Relaxed structures from a DFT study of these cases:
- HfCl4 adsorbed on a full inhibitor layer of acetic acid (bound by AcOH + OH* → C2H3O2* + H2O; 5.7 per nm²) on wurtzite CoO(0001) with 5.7 bridging OH per nm² (a model of cobalt's native oxide)
- the reaction [C2H3O2]* + HfCl4 → Cl* + [C2H3O2]HfCl3* at a full inhibitor layer of acetic acid (bound by AcOH + OH* → C2H3O2* + H2O; 5.7 per nm²) on wurtzite CoO(0001) with 5.7 bridging OH per nm² (a model of cobalt's native oxide)
- the reaction HfCl4 → HfCl3* + Cl* at a full inhibitor layer of acetic acid (bound by AcOH + OH* → C2H3O2* + H2O; 5.7 per nm²) on wurtzite CoO(0001) with 5.7 bridging OH per nm² (a model of cobalt's native oxide)
- HfCl4 adsorbed on a full inhibitor layer of acetic acid (bound by AcOH + OH* → C2H3O2* + H2O; 5.7 per nm²), less one molecule per cell, on wurtzite CoO(0001) with 5.7 bridging OH per nm² (a model of cobalt's native oxide)
- the reaction HfCl4 → HfCl3* + Cl* at a full inhibitor layer of acetic acid (bound by AcOH + OH* → C2H3O2* + H2O; 5.7 per nm²), less one molecule per cell, on wurtzite CoO(0001) with 5.7 bridging OH per nm² (a model of cobalt's native oxide)
- the reaction O-H* + HfCl4 → O-HfCl3* + HCl at a full inhibitor layer of acetic acid (bound by AcOH + OH* → C2H3O2* + H2O; 5.7 per nm²), less one molecule per cell, on wurtzite CoO(0001) with 5.7 bridging OH per nm² (a model of cobalt's native oxide)
- the reaction [C2H3O2]* + HfCl4 → Cl* + [C2H3O2]HfCl3* at a full inhibitor layer of acetic acid (bound by AcOH + OH* → C2H3O2* + H2O; 5.7 per nm²), less one molecule per cell, on wurtzite CoO(0001) with 5.7 bridging OH per nm² (a model of cobalt's native oxide)

They can include metastable forms and reference structures, such as a clean host or a free molecule. Learned potentials proposed many of the starting structures, and made any amorphous part.

A slab (C14Cl4Co48H30HfO63), relaxed in r2SCAN+rVV10 with the first 40 atoms held:
160
Lattice="12.7368 0 0 -6.3684 11.0304 0 0 0 27.5" pbc="T T F"
H 1.754 0.906 6
H 8.122 0.905 6.001
H 0.161 3.662 6
H 6.529 3.664 6.001
H -1.429 6.42 6.001
H 4.937 6.42 6
H -3.023 9.176 6.001
H 3.343 9.177 6.001
O 1.616 0.841 6.953
O 7.983 0.842 6.953
O 4.662 0.851 7.036
O 11.029 0.853 7.035
O 0.023 3.599 6.952
O 3.07 3.609 7.035
O 6.391 3.6 6.953
O 9.437 3.61 7.036
O -1.568 6.356 6.953
O 1.477 6.366 7.035
O 4.799 6.357 6.953
O 7.845 6.368 7.035
O -3.161 9.113 6.953
O -0.115 9.124 7.035
O 3.206 9.114 6.953
O 6.253 9.125 7.036
Co -0.131 1.685 7.573
Co 6.237 1.686 7.574
Co -1.722 4.443 7.574
Co 4.645 4.444 7.574
Co -3.314 7.199 7.574
Co 3.053 7.201 7.574
Co -4.906 9.958 7.574
Co 1.461 9.959 7.574
Co 3.227 1.888 7.74
Co 9.595 1.89 7.74
Co 1.635 4.645 7.739
Co 8.002 4.647 7.74
Co 0.044 7.403 7.741
Co 6.411 7.405 7.739
Co -1.549 10.16 7.74
Co 4.818 10.162 7.739
O -0.06 1.836 9.53
O 6.346 1.83 9.549
O -1.692 4.608 9.531
O 4.727 4.574 9.542
O 3.128 7.324 9.54
O -3.24 7.357 9.535
O -4.75 10.13 9.516
O 1.595 10.128 9.518
O 3.174 1.805 9.68
O 9.51 1.817 9.704
O 1.525 4.58 9.676
O 7.889 4.585 9.681
O -0.04 7.323 9.667
O 6.314 7.329 9.674
O -1.621 10.113 9.688
O 4.768 10.129 9.67
Co 1.522 0.922 10.216
Co -0.118 3.671 10.196
Co -1.674 6.432 10.237
Co 4.7 6.399 10.235
Co 0.016 9.194 10.218
Co 3.155 9.171 10.183
Co 6.398 9.212 10.209
Co 4.784 0.931 10.346
Co 7.892 0.892 10.295
Co 6.291 3.646 10.269
Co 3.137 3.665 10.273
Co 9.492 3.681 10.311
Co 1.554 6.428 10.334
Co 7.933 6.44 10.31
Co -3.225 9.167 10.27
Co 11.13 0.934 10.356
O -0.181 3.654 12.133
O 3.292 9.126 12.112
O 0.07 9.197 12.147
O 6.462 9.238 12.135
O 1.505 0.932 12.153
O 3.046 3.636 12.217
O 6.307 3.618 12.233
O -1.593 6.447 12.176
O 4.769 6.363 12.2
O -3.142 9.11 12.229
O 7.881 0.786 12.263
O 11.093 0.907 12.328
O 4.79 0.957 12.318
O 9.398 3.662 12.276
O 1.493 6.405 12.293
O 7.909 6.451 12.257
Co 4.687 4.53 12.799
Co -1.712 4.619 12.819
Co 3.165 7.298 12.78
Co 6.304 7.416 12.806
Co -4.693 10.14 12.819
Co -1.535 10.086 12.786
Co 3.103 1.798 12.903
Co 9.457 1.812 12.852
Co -0.037 1.869 12.909
Co 1.425 4.53 12.851
Co -3.19 7.288 12.932
Co -0.059 7.413 12.927
Co 1.708 9.963 12.864
Co 4.848 10.052 12.855
Co 6.392 1.829 12.991
Co 7.842 4.614 12.96
O 9.122 1.433 14.745
O 1.103 4.282 14.739
O -1.946 4.885 14.724
O 3.069 7.444 14.7
O 6.411 7.824 14.711
O 2.035 9.437 14.726
O 5.195 9.716 14.741
O -1.271 9.916 14.702
O -4.434 10.314 14.731
O 3.005 1.26 14.766
O 0.138 2.246 14.809
O 7.293 5.019 14.813
O -3.08 6.827 14.837
O -0.374 7.852 14.828
O 7.043 2.236 14.964
Cl 4.306 4.097 14.992
H 7.366 5.97 15.006
C 2.498 0.251 15.329
C 2.601 8.453 15.294
C -0.844 8.91 15.341
C 5.947 8.857 15.289
C 8.062 1.501 15.384
C 0.609 3.293 15.352
C -2.423 5.871 15.357
H 1.18 10.733 16.235
Hf 6.426 3.945 16.371
C 7.891 0.67 16.603
C 6.278 9.064 16.732
C 2.541 0.203 16.824
C 0.635 3.356 16.848
C -2.141 5.915 16.826
C 2.747 8.489 16.786
C -0.966 9.005 16.836
H -1.173 6.406 16.937
H 7.255 8.645 16.955
H 3.42 9.31 17.041
H 6.233 10.124 16.969
H 8.856 0.527 17.08
H -1.984 8.71 17.094
H 1.619 0.654 17.2
H 3.38 0.78 17.198
H 1.644 3.087 17.172
H 0.45 4.375 17.179
H -2.063 4.91 17.223
H 3.153 7.549 17.151
H -0.833 10.035 17.16
H -3.795 10.205 17.175
H 7.16 1.076 17.291
H -0.085 2.667 17.284
H -0.28 8.337 17.349
H 5.549 8.529 17.34
H 1.792 8.703 17.26
H -2.899 6.48 17.364
Cl 8.465 3.576 17.536
Cl 5.881 5.898 17.559
Cl 5.135 2.475 17.775

A slab (C14Cl4Co48H30HfO63), relaxed in r2SCAN+rVV10 with the first 40 atoms held:
160
Lattice="12.7368 0 0 -6.3684 11.0304 0 0 0 27.5" pbc="T T F"
H 1.754 0.906 6
H 8.122 0.905 6.001
H 0.161 3.662 6
H 6.529 3.664 6.001
H -1.429 6.42 6.001
H 4.937 6.42 6
H -3.023 9.176 6.001
H 3.343 9.177 6.001
O 1.616 0.841 6.953
O 7.983 0.842 6.953
O 4.662 0.851 7.036
O 11.029 0.853 7.035
O 0.023 3.599 6.952
O 3.07 3.609 7.035
O 6.391 3.6 6.953
O 9.437 3.61 7.036
O -1.568 6.356 6.953
O 1.477 6.366 7.035
O 4.799 6.357 6.953
O 7.845 6.368 7.035
O -3.161 9.113 6.953
O -0.115 9.124 7.035
O 3.206 9.114 6.953
O 6.253 9.125 7.036
Co -0.131 1.685 7.573
Co 6.237 1.686 7.574
Co -1.722 4.443 7.574
Co 4.645 4.444 7.574
Co -3.314 7.199 7.574
Co 3.053 7.201 7.574
Co -4.906 9.958 7.574
Co 1.461 9.959 7.574
Co 3.227 1.888 7.74
Co 9.595 1.89 7.74
Co 1.635 4.645 7.739
Co 8.002 4.647 7.74
Co 0.044 7.403 7.741
Co 6.411 7.405 7.739
Co -1.549 10.16 7.74
Co 4.818 10.162 7.739
O -0.07 1.834 9.532
O 6.328 1.846 9.535
O -1.691 4.605 9.525
O 4.709 4.631 9.538
O 3.135 7.337 9.54
O -3.19 7.387 9.515
O -4.797 10.1 9.54
O 1.622 10.119 9.514
O 3.142 1.815 9.681
O 9.534 1.83 9.686
O 1.528 4.581 9.687
O 7.868 4.563 9.675
O 0.003 7.323 9.671
O 6.31 7.344 9.674
O -1.629 10.101 9.675
O 4.794 10.101 9.703
Co 1.501 0.904 10.216
Co 7.902 0.911 10.215
Co -0.119 3.669 10.197
Co -1.641 6.431 10.205
Co 7.959 6.451 10.188
Co 0.022 9.204 10.196
Co 3.166 9.156 10.235
Co 4.767 0.923 10.301
Co 3.157 3.682 10.283
Co 6.237 3.663 10.261
Co 9.492 3.682 10.306
Co 4.695 6.44 10.296
Co -3.236 9.184 10.281
Co 6.396 9.181 10.346
Co 11.124 0.923 10.361
Co 1.592 6.431 10.362
O -0.2 3.641 12.141
O -1.536 6.424 12.139
O 8.044 6.469 12.119
O 0.037 9.207 12.124
O 7.917 0.836 12.155
O 1.462 0.899 12.161
O 6.184 3.63 12.223
O 3.13 3.652 12.236
O 4.769 6.502 12.237
O -3.173 9.144 12.236
O 3.236 9.085 12.185
O 4.747 0.893 12.256
O 11.037 0.897 12.331
O 9.395 3.68 12.265
O 1.571 6.397 12.326
O 6.462 9.12 12.318
Co 7.79 4.64 12.728
Co 3.097 1.788 12.805
Co 1.446 4.497 12.753
Co -1.716 4.63 12.849
Co 1.651 10.036 12.779
Co 4.803 10.036 12.818
Co -1.551 10.067 12.848
Co -0.082 1.844 12.902
Co 6.365 1.788 12.873
Co 9.421 1.829 12.927
Co -3.1 7.314 12.874
Co 6.434 7.26 12.893
Co -0.005 7.403 12.856
Co -4.713 10.137 12.919
Co 4.671 4.653 12.975
Co 3.165 7.327 13.096
O 3.58 5.581 14.427
O 3.115 1.434 14.707
O 1.294 4.145 14.682
O -2.045 4.898 14.747
H 2.831 5.017 14.731
Cl 6.758 5.553 14.651
O -1.32 9.722 14.748
O 1.912 9.99 14.713
O 5.255 10.166 14.715
O 6.762 1.868 14.762
O 9.008 2.017 14.817
O 0.121 2.233 14.804
O -3.052 6.912 14.78
O -0.21 7.759 14.761
O -4.248 10.448 14.787
O 2.946 8.037 15.053
C 2.738 0.392 15.315
C 0.702 3.221 15.332
C -2.627 5.857 15.336
O 5.47 8.038 15.328
C -0.759 8.749 15.329
C 7.866 1.988 15.367
C 2.54 9.187 15.445
C 5.637 9.299 15.536
Hf 4.322 6.427 16.239
Cl 4.578 4.078 16.739
H -6.239 10.835 16.703
C 3.036 0.337 16.783
C 0.705 3.339 16.821
C -2.824 5.719 16.817
C -0.778 8.757 16.83
C 2.814 9.654 16.844
C 6.311 9.768 16.782
H 3.217 10.666 16.783
C 7.797 2.142 16.857
H 7.239 9.215 16.917
H 3.996 0.816 16.971
H 7.311 3.095 17.081
H 0.209 4.271 17.095
H 9.644 4.691 17.055
H -3.341 10.343 17.144
H 1.735 3.421 17.174
H -3.587 6.405 17.177
H -0.036 8.07 17.233
H -1.771 8.435 17.152
H -0.629 9.77 17.201
H 2.275 0.907 17.32
H 7.157 1.365 17.275
H 8.788 2.11 17.304
H 0.196 2.495 17.279
H -1.876 5.935 17.316
H 3.485 9.003 17.399
H 1.872 9.699 17.392
Cl 2.312 6.453 17.496
H 5.691 9.548 17.651
Cl 5.691 6.887 18.156

A slab (C14Cl4Co48H30HfO63), relaxed in r2SCAN+rVV10 with the first 40 atoms held:
160
Lattice="12.7368 0 0 -6.3684 11.0304 0 0 0 27.5" pbc="T T F"
H 1.754 0.906 6
H 8.122 0.905 6.001
H 0.161 3.662 6
H 6.529 3.664 6.001
H -1.429 6.42 6.001
H 4.937 6.42 6
H -3.023 9.176 6.001
H 3.343 9.177 6.001
O 1.616 0.841 6.953
O 7.983 0.842 6.953
O 4.662 0.851 7.036
O 11.029 0.853 7.035
O 0.023 3.599 6.952
O 3.07 3.609 7.035
O 6.391 3.6 6.953
O 9.437 3.61 7.036
O -1.568 6.356 6.953
O 1.477 6.366 7.035
O 4.799 6.357 6.953
O 7.845 6.368 7.035
O -3.161 9.113 6.953
O -0.115 9.124 7.035
O 3.206 9.114 6.953
O 6.253 9.125 7.036
Co -0.131 1.685 7.573
Co 6.237 1.686 7.574
Co -1.722 4.443 7.574
Co 4.645 4.444 7.574
Co -3.314 7.199 7.574
Co 3.053 7.201 7.574
Co -4.906 9.958 7.574
Co 1.461 9.959 7.574
Co 3.227 1.888 7.74
Co 9.595 1.89 7.74
Co 1.635 4.645 7.739
Co 8.002 4.647 7.74
Co 0.044 7.403 7.741
Co 6.411 7.405 7.739
Co -1.549 10.16 7.74
Co 4.818 10.162 7.739
O -0.059 1.855 9.517
O 6.33 1.876 9.531
O -1.697 4.598 9.538
O 4.721 4.627 9.545
O -3.247 7.348 9.543
O 3.166 7.344 9.529
O -4.819 10.141 9.52
O 1.565 10.076 9.521
O 3.173 1.846 9.686
O 9.51 1.816 9.67
O 1.561 4.522 9.673
O 7.927 4.608 9.693
O -0.051 7.311 9.67
O 6.363 7.336 9.702
O -1.624 10.106 9.68
O 4.746 10.082 9.681
Co 1.522 0.941 10.19
Co 7.887 0.882 10.183
Co -0.113 3.679 10.192
Co 6.294 3.707 10.24
Co -1.685 6.42 10.25
Co 1.585 6.402 10.217
Co -3.262 9.184 10.202
Co 4.78 0.933 10.296
Co 11.122 0.916 10.282
Co 3.188 3.689 10.35
Co 9.497 3.654 10.341
Co 4.726 6.442 10.285
Co -0.01 9.176 10.273
Co 3.129 9.158 10.256
Co 6.37 9.201 10.309
Co 7.954 6.438 10.4
O 7.87 0.761 12.105
O 1.525 1.008 12.128
O -0.154 3.722 12.142
O 1.595 6.328 12.146
O -3.268 9.184 12.144
O 11.125 0.927 12.219
O 6.298 3.725 12.196
O -1.622 6.423 12.206
O 4.776 6.497 12.246
O -0.062 9.122 12.215
O 3.152 9.127 12.201
O 4.75 0.91 12.262
O 9.393 3.526 12.292
O 3.211 3.702 12.33
O 6.389 9.244 12.259
O 7.967 6.412 12.378
Co 6.373 1.84 12.719
Co -0.059 1.899 12.826
Co 1.506 4.512 12.836
Co -1.763 4.571 12.771
Co 0.031 7.269 12.818
Co -1.655 10.066 12.824
Co -4.767 10.223 12.821
Co 3.139 1.829 12.877
Co 3.121 7.331 12.901
Co -3.157 7.407 12.941
Co 6.369 7.396 12.942
Co 1.544 10.006 12.859
Co 4.723 10.14 12.894
Co 9.416 1.675 12.98
Co 4.788 4.679 12.953
Co 7.875 4.55 13.056
O 9.829 0.38 14.46
O 4.828 8.913 14.484
Cl 7.464 2.406 14.625
O -2.394 4.772 14.62
O 1.218 4.108 14.741
O 0.491 7.187 14.714
O -1.604 9.738 14.731
O -4.488 10.52 14.731
O 3.031 1.425 14.776
O 0.024 2.196 14.759
O 2.708 6.805 14.756
O -2.638 7.74 14.796
O 1.729 10.058 14.819
O 5.124 5.188 14.868
O 6.507 7.607 15.029
O 8.222 5.198 15.13
H 4.293 5.665 15.079
C 2.634 10.818 15.242
C 2.512 0.413 15.329
C 0.607 3.167 15.327
C 1.558 6.865 15.304
C 5.75 8.636 15.281
C -1.999 8.695 15.33
C 9.433 4.824 15.459
H 6.054 10.53 16.116
Hf 6.478 5.748 16.361
C 5.988 9.499 16.47
C 9.103 0.033 16.713
C 2.634 0.31 16.821
C 0.579 3.208 16.828
H 10.381 3.503 16.773
C 1.469 6.572 16.768
C -1.665 8.57 16.784
C 9.768 4.401 16.851
H -0.93 7.772 16.876
H 10.069 0.458 16.974
H 8.319 0.749 16.977
H 0.456 6.28 17.029
H 6.887 9.209 17.002
H 2.182 5.804 17.051
H 5.127 9.416 17.132
H -3.695 10.3 17.131
H 3.508 0.857 17.168
H 0.063 2.34 17.233
H 1.6 3.256 17.207
H 0.071 4.115 17.154
H -1.238 9.494 17.166
H 1.745 0.753 17.274
H -2.368 5.189 17.309
H 1.729 7.478 17.321
H -2.547 8.27 17.348
H 2.547 10.145 17.268
H 8.9 4.218 17.472
Cl 4.652 6.726 17.545
Cl 6.378 3.729 17.578
Cl 8.015 6.929 17.803

A slab (C14Cl4Co48H30HfO63), relaxed in r2SCAN+rVV10 with the first 40 atoms held:
160
Lattice="12.7368 0 0 -6.3684 11.0304 0 0 0 27.5" pbc="T T F"
H 1.754 0.906 6
H 8.122 0.905 6.001
H 0.161 3.662 6
H 6.529 3.664 6.001
H -1.429 6.42 6.001
H 4.937 6.42 6
H -3.023 9.176 6.001
H 3.343 9.177 6.001
O 1.616 0.841 6.953
O 7.983 0.842 6.953
O 4.662 0.851 7.036
O 11.029 0.853 7.035
O 0.023 3.599 6.952
O 3.07 3.609 7.035
O 6.391 3.6 6.953
O 9.437 3.61 7.036
O -1.568 6.356 6.953
O 1.477 6.366 7.035
O 4.799 6.357 6.953
O 7.845 6.368 7.035
O -3.161 9.113 6.953
O -0.115 9.124 7.035
O 3.206 9.114 6.953
O 6.253 9.125 7.036
Co -0.131 1.685 7.573
Co 6.237 1.686 7.574
Co -1.722 4.443 7.574
Co 4.645 4.444 7.574
Co -3.314 7.199 7.574
Co 3.053 7.201 7.574
Co -4.906 9.958 7.574
Co 1.461 9.959 7.574
Co 3.227 1.888 7.74
Co 9.595 1.89 7.74
Co 1.635 4.645 7.739
Co 8.002 4.647 7.74
Co 0.044 7.403 7.741
Co 6.411 7.405 7.739
Co -1.549 10.16 7.74
Co 4.818 10.162 7.739
O -0.053 1.838 9.534
O 6.325 1.835 9.529
O -1.653 4.618 9.521
O 4.716 4.613 9.542
O -3.249 7.345 9.539
O 3.132 7.329 9.539
O -4.787 10.102 9.535
O 1.606 10.113 9.506
O 3.156 1.798 9.679
O 9.565 1.827 9.684
O 1.552 4.584 9.687
O 7.882 4.593 9.689
O -0.01 7.322 9.67
O 6.297 7.33 9.682
O -1.641 10.089 9.679
O 4.804 10.12 9.689
Co 1.513 0.9 10.223
Co 7.915 0.914 10.177
Co -0.091 3.671 10.203
Co 6.261 3.652 10.24
Co -1.659 6.444 10.214
Co 0.011 9.199 10.207
Co 3.175 9.168 10.181
Co 4.772 0.911 10.318
Co 3.162 3.658 10.284
Co 9.518 3.693 10.266
Co 4.687 6.422 10.296
Co 7.913 6.456 10.32
Co -3.246 9.157 10.278
Co 6.397 9.178 10.316
Co 11.153 0.927 10.379
Co 1.579 6.432 10.359
O 7.96 0.861 12.105
O -0.135 3.668 12.148
O -1.572 6.472 12.148
O 3.279 9.135 12.114
O 0.046 9.212 12.134
O 1.487 0.896 12.165
O 3.122 3.59 12.234
O 6.225 3.573 12.202
O 9.446 3.699 12.217
O -3.191 9.092 12.236
O 4.774 0.886 12.275
O 1.544 6.412 12.327
O 4.715 6.426 12.258
O 7.872 6.475 12.285
O 6.456 9.132 12.266
O 11.115 0.899 12.36
Co 7.804 4.586 12.732
Co 1.685 10.062 12.725
Co 1.5 4.524 12.797
Co -1.679 4.649 12.802
Co -1.57 10.045 12.82
Co 4.837 10.046 12.849
Co 3.121 1.74 12.866
Co 6.416 1.745 12.906
Co 9.472 1.844 12.867
Co -0.022 1.883 12.93
Co 4.694 4.564 12.878
Co -3.176 7.268 12.922
Co -0.029 7.421 12.91
Co -4.715 10.119 12.883
Co 6.273 7.333 13.009
Co 3.144 7.379 12.969
O 1.906 9.947 14.636
O 1.522 4.149 14.715
O -1.803 4.911 14.711
O 4.197 5.039 14.723
O 5.177 9.608 14.737
O -1.494 9.711 14.726
O 3.05 1.288 14.757
O 6.877 1.577 14.777
O 9.11 1.874 14.756
O 0.203 2.331 14.826
O -2.995 6.819 14.817
O -0.281 7.816 14.816
O 2.751 7.871 14.822
O -4.491 10.396 14.792
H 3.311 4.692 14.956
Cl 7.387 4.749 14.976
O 5.785 7.473 15.06
C 8.003 1.683 15.344
C -2.407 5.828 15.344
C -0.924 8.77 15.347
C 2.308 8.952 15.308
C 2.517 0.308 15.352
C 0.851 3.273 15.356
C 5.608 8.701 15.472
Hf 5.376 5.473 16.366
C 2.612 0.27 16.847
C 8.046 1.641 16.84
C 0.879 3.391 16.847
C -2.405 5.695 16.835
C -1.064 8.794 16.84
C 2.255 9.112 16.796
C 5.965 9.05 16.879
H 7.022 8.83 17.029
H 5.768 10.105 17.047
H 0.649 4.418 17.128
H 10.021 4.683 17.096
H -2.096 8.531 17.077
H 1.623 9.954 17.056
H 3.41 0.92 17.198
H 7.18 1.12 17.241
H 8.98 1.196 17.176
H 8.003 2.671 17.202
H 1.897 3.193 17.194
Cl 5.071 3.278 17.168
H -1.382 5.827 17.194
H 3.263 9.301 17.169
H -0.888 9.803 17.21
H -3.608 10.277 17.185
H 1.662 0.618 17.259
H 0.18 2.7 17.311
H -3.068 6.413 17.305
H -0.398 8.083 17.32
H 1.911 8.197 17.265
Cl 3.578 6.303 17.639
H 5.416 8.433 17.591
Cl 7.037 6.113 17.983

A slab (C14Co48H30O63), relaxed in r2SCAN+rVV10 with the first 40 atoms held:
155
Lattice="12.7368 0 0 -6.3684 11.0304 0 0 0 25" pbc="T T F"
H 1.754 0.906 6.001
H 8.122 0.905 6.001
H 0.161 3.662 6
H 6.529 3.664 6.001
H -1.429 6.42 6.001
H 4.937 6.42 6.001
H -3.023 9.176 6.001
H 3.343 9.177 6.001
O 1.616 0.841 6.953
O 7.983 0.842 6.953
O 4.662 0.851 7.036
O 11.029 0.853 7.035
O 0.023 3.599 6.952
O 3.07 3.609 7.035
O 6.391 3.6 6.953
O 9.437 3.61 7.036
O -1.568 6.356 6.953
O 1.477 6.366 7.035
O 4.799 6.357 6.953
O 7.845 6.368 7.035
O -3.161 9.113 6.953
O -0.115 9.124 7.035
O 3.206 9.114 6.953
O 6.253 9.125 7.036
Co -0.131 1.685 7.573
Co 6.237 1.686 7.574
Co -1.722 4.443 7.574
Co 4.645 4.444 7.574
Co -3.314 7.199 7.574
Co 3.053 7.201 7.574
Co -4.906 9.958 7.574
Co 1.461 9.959 7.574
Co 3.227 1.888 7.74
Co 9.595 1.89 7.74
Co 1.635 4.645 7.739
Co 8.002 4.647 7.74
Co 0.044 7.403 7.741
Co 6.411 7.405 7.739
Co -1.549 10.16 7.74
Co 4.818 10.162 7.739
O 6.326 1.845 9.546
O -0.07 1.853 9.541
O -1.628 4.605 9.525
O 4.706 4.609 9.534
O 3.105 7.346 9.536
O -3.232 7.35 9.535
O -4.764 10.118 9.52
O 1.601 10.114 9.52
O 3.163 1.786 9.672
O 9.525 1.814 9.681
O 1.549 4.593 9.677
O 7.884 4.577 9.707
O -0.014 7.32 9.673
O 6.3 7.353 9.663
O -1.633 10.081 9.682
O 4.737 10.121 9.682
Co 1.507 0.914 10.206
Co 7.897 0.897 10.228
Co 9.544 3.675 10.243
Co -1.651 6.433 10.216
Co 4.67 6.438 10.246
Co 0.018 9.19 10.227
Co 6.374 9.226 10.234
Co 4.772 0.9 10.316
Co -0.063 3.679 10.262
Co 3.143 3.652 10.263
Co 6.236 3.661 10.253
Co 7.912 6.473 10.264
Co -3.241 9.162 10.281
Co 3.142 9.153 10.269
Co 11.126 0.929 10.361
Co 1.577 6.426 10.391
O 1.479 0.893 12.146
O 7.93 0.85 12.175
O 3.107 3.507 12.194
O -0.025 3.717 12.205
O 9.508 3.682 12.212
O -1.593 6.441 12.16
O 4.765 6.452 12.165
O 7.865 6.465 12.234
O -3.191 9.083 12.245
O 3.242 9.098 12.211
O 0.047 9.213 12.16
O 6.425 9.256 12.165
O 4.784 0.862 12.281
O 11.066 0.928 12.335
O 6.211 3.666 12.261
O 1.54 6.42 12.328
Co 7.862 4.596 12.52
Co -1.601 4.628 12.838
Co 4.586 4.589 12.826
Co 6.277 7.435 12.832
Co -1.569 10.029 12.843
Co 1.669 10.046 12.835
Co 3.114 1.699 12.856
Co 6.38 1.797 12.879
Co 9.451 1.844 12.905
Co -0.036 1.888 12.865
Co -3.191 7.259 12.894
Co -0.018 7.396 12.866
Co -4.729 10.123 12.86
Co 4.798 10.075 12.866
Co 1.629 4.549 13.049
Co 3.193 7.306 13.127
O 3.351 5.416 14.078
O -1.993 4.802 14.745
O 6.171 7.809 14.742
O 3.022 1.31 14.767
O 6.765 1.93 14.782
O 9.017 2.011 14.805
O -0.056 2.139 14.796
O -3.305 6.633 14.752
O -0.394 7.699 14.775
O -1.489 9.67 14.763
O 5.163 9.826 14.781
O 1.819 10.006 14.779
O -4.463 10.384 14.777
O 1.112 4.062 14.911
H 3.19 5.284 15.015
O 2.799 7.989 14.971
C 2.491 0.32 15.344
C -2.75 5.639 15.308
C -0.974 8.67 15.338
C 5.776 8.863 15.322
C 7.888 1.934 15.366
C 0.41 3.143 15.412
C 2.355 9.064 15.442
C 2.532 0.299 16.846
C -3.016 5.429 16.774
C -1.109 8.62 16.836
C 6.051 8.942 16.798
C 7.855 1.89 16.869
C 0.126 3.24 16.886
C 2.476 9.29 16.925
H 9.666 4.363 16.989
H 7.091 8.671 16.975
H -0.199 4.254 17.117
H 8.809 5.94 17.077
H -2.125 8.288 17.065
H 3.313 9.973 17.087
H 1.542 0.575 17.218
H 3.268 1.005 17.222
H 7.128 1.145 17.191
H -0.628 2.517 17.187
H 7.514 2.858 17.243
H 5.846 9.939 17.18
H -3.62 10.322 17.197
H 8.84 1.671 17.273
H -2.178 5.839 17.342
H -0.4 7.92 17.272
H 5.421 8.212 17.311
H -0.986 9.617 17.258
H 1.579 9.772 17.311
H 1.053 3.06 17.436
H 2.668 8.356 17.448
